Relaxed structures from a DFT study of the Si vacancy at the 30° Shockley partial in Si (Fd-3m)

They can include metastable forms and reference structures, such as a clean host or a free molecule. Learned potentials proposed many of the starting structures, and made any amorphous part.

The defect in the dipole's cell (Si575), relaxed in r2SCAN:
575
Lattice="20.5541 -18.8822 0.9265 19.5229 18.8822 -0.7957 0 0 15.3992" pbc="T T T"
Si 11.991 9.039 -0.334
Si 27.571 9.823 -0.252
Si 16.499 5.893 -0.159
Si 25.389 6.667 -0.162
Si 25.366 9.017 -0.179
Si 14.228 9.827 -0.218
Si 14.252 12.201 -0.209
Si 16.551 3.535 -0.089
Si 23.238 3.527 -0.063
Si 23.178 5.88 -0.121
Si 18.726 6.668 -0.128
Si 18.707 9.024 -0.148
Si 20.931 9.806 -0.137
Si 20.939 12.163 -0.113
Si 23.159 12.949 -0.133
Si 16.5 12.954 -0.131
Si 16.553 15.311 -0.064
Si 23.191 15.306 -0.07
Si 21.028 2.739 -0.045
Si 18.793 16.1 -0.033
Si 12.379 -0.41 0.141
Si 18.927 -0.398 0.081
Si 14.552 0.39 0.066
Si 21.136 0.385 0.065
Si 25.785 -2.745 0.246
Si 12.425 -2.778 0.267
Si 10.291 -6.035 0.442
Si 10.285 -3.726 0.439
Si 30.441 -3.31 0.365
Si 30.375 -5.748 0.461
Si 32.76 -2.388 0.545
Si 8.051 -6.727 0.56
Si 5.874 -2.771 0.671
Si 5.939 -0.39 0.847
Si 3.77 0.41 0.939
Si 39.486 -0.414 1.077
Si 37.271 0.378 1.112
Si 4.055 2.764 1.163
Si 6.326 3.534 1.24
Si 6.376 5.901 1.314
Si 33.12 3.615 1.475
Si 33.14 5.952 1.496
Si 8.626 6.661 1.508
Si 28.709 6.71 1.63
Si 28.693 9.05 1.643
Si 10.878 9.874 1.554
Si 9.18 -0.622 1.718
Si 10.948 2.696 1.676
Si 30.946 2.841 1.74
Si 13.134 5.885 1.67
Si 15.364 6.677 1.748
Si 15.353 9.042 1.717
Si 13.172 3.52 1.756
Si 26.567 3.536 1.808
Si 19.846 5.88 1.806
Si 26.514 5.89 1.75
Si 22.064 6.662 1.802
Si 22.041 9.016 1.784
Si 17.589 9.811 1.772
Si 24.257 9.798 1.753
Si 24.256 12.148 1.773
Si 17.605 12.17 1.795
Si 19.835 12.954 1.818
Si 24.513 0.388 1.944
Si 17.684 2.745 1.858
Si 24.367 2.742 1.861
Si 19.903 3.525 1.867
Si 19.88 15.312 1.886
Si 22.106 16.106 1.876
Si 15.602 -0.399 2.039
Si 22.3 -0.401 1.977
Si 29.114 -0.348 1.995
Si 11.243 0.369 2.036
Si 17.81 0.392 2.001
Si 17.938 -16.14 2.109
Si 20.165 -15.328 2.084
Si 20.191 -3.535 2.109
Si 15.73 -2.754 2.127
Si 22.411 -2.753 2.111
Si 20.228 -12.971 2.156
Si 15.822 -12.16 2.213
Si 22.461 -12.18 2.167
Si 15.826 -9.811 2.236
Si 22.489 -9.818 2.193
Si 18.039 -9.028 2.195
Si 24.725 -9.032 2.236
Si 18.022 -6.674 2.179
Si 24.729 -6.667 2.211
Si 13.575 -5.907 2.246
Si 20.239 -5.89 2.166
Si 13.531 -3.553 2.193
Si 26.964 -3.505 2.193
Si 26.968 -5.871 2.282
Si 9.17 -2.882 2.329
Si 29.214 -2.686 2.263
Si 29.206 -9.832 2.387
Si 11.392 -9.069 2.36
Si 11.379 -6.73 2.377
Si 31.452 -6.612 2.424
Si 6.944 -5.956 2.503
Si 6.96 -3.617 2.545
Si 33.667 -5.772 2.573
Si 33.713 -3.345 2.589
Si 31.227 0.653 2.584
Si 7.246 0.368 2.695
Si 35.986 -2.724 2.775
Si 2.69 -0.407 2.854
Si 35.99 -0.354 2.948
Si 0.492 0.398 2.902
Si 7.471 2.71 3.148
Si 33.733 0.511 3.177
Si 34.148 2.824 3.399
Si 32.032 6.713 3.448
Si 9.744 3.439 3.53
Si 9.751 5.834 3.467
Si 11.99 9.051 3.507
Si 29.803 3.718 3.601
Si 29.793 6.026 3.571
Si 11.986 6.664 3.563
Si 27.586 9.81 3.593
Si 14.217 9.867 3.605
Si 14.227 12.259 3.6
Si 14.318 2.738 3.723
Si 27.672 2.769 3.74
Si 16.494 5.887 3.687
Si 23.189 5.88 3.724
Si 18.723 6.665 3.721
Si 25.399 6.672 3.68
Si 18.707 9.022 3.698
Si 25.373 9.022 3.668
Si 20.932 9.807 3.709
Si 20.945 12.165 3.731
Si 16.482 12.983 3.704
Si 23.168 12.951 3.712
Si 27.803 0.406 3.832
Si 21.036 2.74 3.799
Si 16.545 3.528 3.761
Si 23.245 3.525 3.78
Si 16.53 15.345 3.775
Si 23.212 15.309 3.771
Si 18.769 16.118 3.815
Si 18.968 -0.395 3.916
Si 25.603 -0.393 3.893
Si 14.442 0.387 3.946
Si 21.177 0.387 3.895
Si 21.257 -16.119 3.998
Si 23.503 -15.323 4.02
Si 19.065 -2.749 4.022
Si 12.227 -0.428 4.046
Si 16.859 -15.32 4.061
Si 16.905 -12.961 4.123
Si 23.568 -12.963 4.094
Si 19.127 -12.175 4.091
Si 19.146 -9.816 4.117
Si 21.372 -9.032 4.116
Si 21.361 -6.674 4.098
Si 16.908 -5.892 4.105
Si 23.591 -5.893 4.12
Si 16.856 -3.539 4.051
Si 23.555 -3.535 4.052
Si 12.419 -2.775 4.124
Si 25.786 -2.741 4.083
Si 25.813 -12.185 4.156
Si 25.845 -9.817 4.175
Si 14.717 -9.031 4.172
Si 14.698 -6.681 4.159
Si 28.102 -6.651 4.237
Si 12.512 -9.836 4.258
Si 28.086 -9.032 4.287
Si 10.249 -5.916 4.298
Si 30.339 -5.825 4.33
Si 10.228 -3.555 4.301
Si 30.363 -3.437 4.269
Si 8.049 -6.726 4.41
Si 5.915 -2.792 4.511
Si 32.631 -2.676 4.604
Si 6.117 -0.429 4.632
Si 3.905 0.391 4.737
Si 39.386 -0.392 4.906
Si 37.153 0.413 4.944
Si 30.903 0.669 4.978
Si 4.071 2.754 4.999
Si 6.337 3.52 5.073
Si 32.941 -0.376 5.178
Si 6.38 5.888 5.154
Si 33.113 3.666 5.34
Si 33.133 5.989 5.373
Si 8.627 6.649 5.354
Si 10.874 9.848 5.412
Si 10.92 2.683 5.54
Si 30.913 2.935 5.482
Si 13.124 5.877 5.518
Si 28.699 6.729 5.53
Si 15.346 9.05 5.544
Si 28.69 9.064 5.518
Si 13.157 3.506 5.608
Si 26.505 5.9 5.607
Si 15.356 6.679 5.585
Si 22.066 6.662 5.646
Si 22.041 9.014 5.63
Si 17.585 9.814 5.61
Si 24.257 9.796 5.601
Si 24.253 12.145 5.625
Si 17.602 12.176 5.624
Si 17.688 2.746 5.702
Si 24.354 2.744 5.716
Si 19.906 3.525 5.711
Si 26.549 3.547 5.657
Si 19.849 5.879 5.65
Si 19.835 12.957 5.656
Si 19.885 15.316 5.718
Si 22.113 16.109 5.71
Si 15.637 -0.4 5.844
Si 22.28 -0.4 5.843
Si 28.945 -0.351 5.771
Si 17.835 0.393 5.82
Si 24.487 0.391 5.817
Si 20.161 -15.326 5.938
Si 17.925 -16.118 5.969
Si 20.225 -12.966 6.007
Si 22.457 -12.177 6.019
Si 22.485 -9.817 6.045
Si 18.043 -9.021 6.048
Si 18.022 -6.669 6.033
Si 20.24 -5.888 6.017
Si 13.538 -3.556 6.042
Si 20.19 -3.533 5.958
Si 15.736 -2.754 5.968
Si 22.411 -2.753 5.958
Si 11.088 0.35 5.986
Si 15.827 -12.147 6.068
Si 15.828 -9.8 6.09
Si 24.72 -9.035 6.088
Si 24.719 -6.671 6.063
Si 13.581 -5.909 6.09
Si 26.953 -5.879 6.134
Si 26.928 -3.511 6.053
Si 29.16 -2.689 6.122
Si 29.201 -9.85 6.238
Si 11.392 -9.068 6.189
Si 11.383 -6.731 6.18
Si 31.448 -6.651 6.293
Si 9.147 -2.876 6.308
Si 6.94 -5.96 6.357
Si 6.945 -3.622 6.422
Si 33.69 -5.88 6.479
Si 33.73 -3.512 6.54
Si 2.73 -0.401 6.632
Si 7.082 0.392 6.645
Si 35.992 -2.757 6.651
Si 0.521 0.4 6.685
Si 36.153 -0.397 6.928
Si 9.136 -0.621 6.958
Si 7.439 2.723 7.018
Si 33.969 0.43 7.128
Si 34.156 2.792 7.223
Si 9.741 5.83 7.322
Si 32.023 6.738 7.319
Si 9.726 3.442 7.387
Si 29.818 5.944 7.432
Si 11.981 6.65 7.416
Si 11.991 9.029 7.361
Si 27.57 9.827 7.45
Si 29.828 3.596 7.459
Si 16.498 5.897 7.529
Si 25.386 6.672 7.534
Si 18.707 9.023 7.539
Si 25.365 9.021 7.52
Si 14.232 9.81 7.468
Si 14.261 12.174 7.472
Si 14.332 2.739 7.568
Si 27.651 2.776 7.589
Si 16.552 3.537 7.605
Si 23.232 3.528 7.632
Si 23.177 5.881 7.576
Si 18.728 6.667 7.565
Si 20.932 9.806 7.555
Si 20.939 12.164 7.575
Si 16.503 12.948 7.557
Si 23.159 12.949 7.56
Si 16.562 15.306 7.623
Si 23.193 15.307 7.62
Si 25.621 -0.394 7.75
Si 27.818 0.428 7.686
Si 21.025 2.74 7.652
Si 18.802 16.103 7.664
Si 21.269 -16.12 7.84
Si 12.379 -0.411 7.841
Si 18.93 -0.396 7.774
Si 14.554 0.39 7.765
Si 21.139 0.386 7.752
Si 16.854 -15.311 7.922
Si 23.514 -15.329 7.859
Si 23.572 -12.968 7.937
Si 19.129 -12.174 7.944
Si 21.358 -6.675 7.949
Si 16.85 -3.535 7.903
Si 23.538 -3.536 7.906
Si 19.06 -2.749 7.873
Si 25.762 -2.746 7.942
Si 16.906 -12.955 7.98
Si 25.816 -12.197 8
Si 19.146 -9.817 7.968
Si 25.842 -9.827 8.023
Si 14.711 -9.03 8.028
Si 21.37 -9.033 7.968
Si 14.688 -6.681 8.015
Si 16.9 -5.889 7.958
Si 23.584 -5.894 7.972
Si 12.426 -2.779 7.968
Si 12.494 -9.804 8.121
Si 28.081 -9.043 8.136
Si 28.088 -6.662 8.088
Si 10.294 -6.04 8.147
Si 10.287 -3.729 8.141
Si 30.329 -3.447 8.123
Si 30.323 -5.838 8.181
Si 8.051 -6.724 8.261
Si 5.876 -2.774 8.365
Si 32.599 -2.714 8.475
Si 5.928 -0.391 8.536
Si 3.755 0.408 8.623
Si 39.549 -0.413 8.759
Si 37.368 0.396 8.805
Si 4.047 2.76 8.861
Si 6.319 3.526 8.939
Si 32.814 -0.387 9.016
Si 6.369 5.891 9.014
Si 33.113 3.606 9.19
Si 33.133 5.944 9.215
Si 8.62 6.644 9.209
Si 10.873 9.836 9.259
Si 9.174 -0.622 9.415
Si 10.946 2.695 9.375
Si 30.904 2.881 9.397
Si 13.134 5.88 9.369
Si 15.367 6.666 9.443
Si 28.695 6.735 9.351
Si 15.36 9.026 9.408
Si 28.687 9.068 9.356
Si 13.172 3.517 9.455
Si 26.541 3.552 9.513
Si 19.845 5.881 9.504
Si 26.502 5.904 9.456
Si 22.064 6.662 9.502
Si 22.039 9.016 9.482
Si 17.595 9.799 9.462
Si 24.255 9.799 9.454
Si 24.253 12.149 9.472
Si 17.617 12.154 9.479
Si 19.843 12.948 9.512
Si 17.683 2.749 9.557
Si 24.347 2.746 9.564
Si 19.904 3.526 9.567
Si 19.899 15.305 9.576
Si 22.119 16.105 9.571
Si 15.607 -0.397 9.739
Si 22.272 -0.401 9.682
Si 28.829 -0.379 9.668
Si 11.239 0.368 9.735
Si 17.817 0.394 9.7
Si 24.471 0.392 9.654
Si 17.957 -16.12 9.811
Si 20.18 -15.322 9.785
Si 20.184 -3.536 9.81
Si 15.733 -2.753 9.827
Si 22.401 -2.754 9.812
Si 20.234 -12.965 9.857
Si 15.82 -12.161 9.925
Si 22.464 -12.182 9.868
Si 15.823 -9.811 9.942
Si 22.484 -9.822 9.895
Si 18.039 -9.029 9.898
Si 24.717 -9.043 9.938
Si 18.019 -6.675 9.881
Si 24.709 -6.681 9.913
Si 20.237 -5.891 9.867
Si 13.533 -3.552 9.895
Si 26.902 -3.53 9.905
Si 13.576 -5.907 9.95
Si 26.939 -5.894 9.986
Si 9.167 -2.882 10.028
Si 29.124 -2.711 9.98
Si 30.889 0.615 9.979
Si 29.197 -9.856 10.089
Si 11.393 -9.07 10.081
Si 11.381 -6.73 10.088
Si 31.449 -6.666 10.135
Si 6.943 -5.956 10.204
Si 6.958 -3.616 10.245
Si 33.703 -5.922 10.313
Si 33.753 -3.565 10.358
Si 7.234 0.366 10.39
Si 36.018 -2.793 10.48
Si 2.707 -0.408 10.556
Si 0.515 0.394 10.609
Si 36.289 -0.442 10.709
Si 34.13 0.355 10.849
Si 7.467 2.705 10.848
Si 34.192 2.732 11.058
Si 9.741 3.432 11.231
Si 9.748 5.825 11.169
Si 32.04 6.676 11.177
Si 11.992 9.031 11.214
Si 29.793 3.708 11.29
Si 29.79 6.017 11.277
Si 11.985 6.649 11.267
Si 14.234 9.806 11.322
Si 27.582 9.813 11.307
Si 14.265 12.17 11.324
Si 14.319 2.738 11.423
Si 27.652 2.771 11.433
Si 16.494 5.888 11.39
Si 23.185 5.882 11.429
Si 18.723 6.665 11.421
Si 25.395 6.674 11.39
Si 18.707 9.022 11.399
Si 25.369 9.025 11.373
Si 20.932 9.805 11.41
Si 20.946 12.162 11.432
Si 16.51 12.93 11.404
Si 23.168 12.95 11.413
Si 21.033 2.741 11.505
Si 16.546 3.529 11.462
Si 23.241 3.527 11.49
Si 16.584 15.28 11.457
Si 23.213 15.308 11.474
Si 18.806 16.097 11.512
Si 18.969 -0.394 11.624
Si 25.531 -0.399 11.621
Si 14.443 0.388 11.645
Si 21.178 0.388 11.612
Si 27.698 0.407 11.559
Si 21.258 -16.122 11.705
Si 23.503 -15.326 11.724
Si 19.064 -2.75 11.726
Si 12.227 -0.426 11.745
Si 16.871 -15.333 11.766
Si 16.912 -12.975 11.828
Si 23.566 -12.967 11.797
Si 19.13 -12.182 11.793
Si 19.144 -9.823 11.819
Si 21.368 -9.038 11.818
Si 21.353 -6.68 11.801
Si 16.907 -5.896 11.809
Si 23.579 -5.9 11.825
Si 16.855 -3.541 11.753
Si 23.531 -3.543 11.759
Si 12.418 -2.773 11.824
Si 25.75 -2.747 11.796
Si 25.81 -12.192 11.858
Si 25.839 -9.825 11.876
Si 14.715 -9.039 11.88
Si 14.696 -6.687 11.864
Si 28.088 -6.669 11.935
Si 12.517 -9.862 11.976
Si 28.079 -9.046 11.987
Si 10.245 -5.911 12.001
Si 30.324 -5.854 12.021
Si 10.225 -3.55 12.002
Si 30.336 -3.473 11.952
Si 8.046 -6.722 12.117
Si 5.916 -2.792 12.213
Si 32.625 -2.785 12.26
Si 6.117 -0.429 12.337
Si 3.905 0.39 12.448
Si 30.949 0.584 12.429
Si 32.98 -0.487 12.708
Si 39.473 -0.418 12.651
Si 37.27 0.369 12.701
Si 4.072 2.754 12.704
Si 6.337 3.52 12.775
Si 6.38 5.889 12.857
Si 30.927 2.829 13.113
Si 33.147 3.497 13.054
Si 33.152 5.869 13.081
Si 8.627 6.648 13.056
Si 10.874 9.845 13.112
Si 10.919 2.682 13.241
Si 13.125 5.873 13.224
Si 28.707 6.707 13.243
Si 28.693 9.048 13.224
Si 13.157 3.504 13.31
Si 26.508 5.893 13.313
Si 15.359 6.668 13.299
Si 15.353 9.034 13.269
Si 22.038 9.016 13.334
Si 17.59 9.805 13.321
Si 24.254 9.797 13.306
Si 24.25 12.146 13.329
Si 17.611 12.164 13.342
Si 28.995 -0.355 13.398
Si 17.687 2.747 13.406
Si 24.361 2.741 13.425
Si 19.905 3.527 13.417
Si 26.559 3.539 13.367
Si 19.847 5.881 13.355
Si 22.064 6.663 13.35
Si 19.842 12.949 13.364
Si 19.893 15.305 13.429
Si 22.119 16.106 13.418
Si 15.635 -0.399 13.545
Si 17.833 0.394 13.525
Si 20.155 -15.334 13.649
Si 22.284 -0.401 13.57
Si 24.493 0.389 13.564
Si 17.923 -16.148 13.68
Si 20.223 -12.976 13.712
Si 22.455 -12.181 13.723
Si 22.484 -9.82 13.747
Si 18.035 -9.038 13.75
Si 18.016 -6.681 13.736
Si 20.234 -5.895 13.721
Si 13.537 -3.556 13.742
Si 20.185 -3.538 13.664
Si 26.927 -3.511 13.747
Si 15.735 -2.754 13.669
Si 22.404 -2.755 13.67
Si 11.088 0.35 13.686
Si 15.818 -12.185 13.771
Si 15.821 -9.828 13.793
Si 24.719 -9.035 13.79
Si 24.72 -6.672 13.763
Si 13.578 -5.909 13.79
Si 26.955 -5.875 13.831
Si 29.161 -2.681 13.8
Si 29.202 -9.85 13.938
Si 11.39 -9.07 13.889
Si 11.381 -6.732 13.879
Si 31.45 -6.654 13.986
Si 9.143 -2.872 14.008
Si 6.936 -5.956 14.061
Si 6.942 -3.619 14.126
Si 33.702 -5.926 14.166
Si 33.773 -3.571 14.184
Si 36.042 -2.828 14.305
Si 7.084 0.395 14.35
Si 2.747 -0.405 14.361
Si 0.542 0.391 14.431
Si 36.131 -0.478 14.598
Si 9.137 -0.619 14.661
Si 7.442 2.725 14.719
Si 36.292 3.454 14.834
Si 33.827 -0.035 14.861
Si 34.068 2.51 14.989
Si 9.744 5.835 15.024
Si 32.034 6.707 14.992
Si 9.729 3.445 15.088
Si 29.884 3.503 15.145
Si 29.846 5.876 15.122
Si 11.982 6.656 15.119
Si 14.331 2.739 15.27
Si 27.687 2.751 15.286
Si 27.973 0.413 15.403
Si 21.273 -16.122 15.547
Si 25.723 -0.392 15.467
Si 23.517 -15.324 15.564
Si 23.579 -12.961 15.64
Si 19.098 -12.216 15.644
Si 21.357 -6.683 15.65
Si 16.847 -3.538 15.603
Si 23.552 -3.534 15.608
Si 19.056 -2.751 15.576
Si 16.867 -13.035 15.68
Si 25.825 -12.182 15.701
Si 19.131 -9.845 15.668
Si 25.858 -9.807 15.723
Si 14.709 -9.037 15.723
Si 21.36 -9.046 15.668
Si 14.686 -6.686 15.712
Si 16.897 -5.893 15.658
Si 23.588 -5.895 15.673
Si 12.497 -9.826 15.805
Si 28.102 -9.008 15.833
Si 28.127 -6.611 15.779
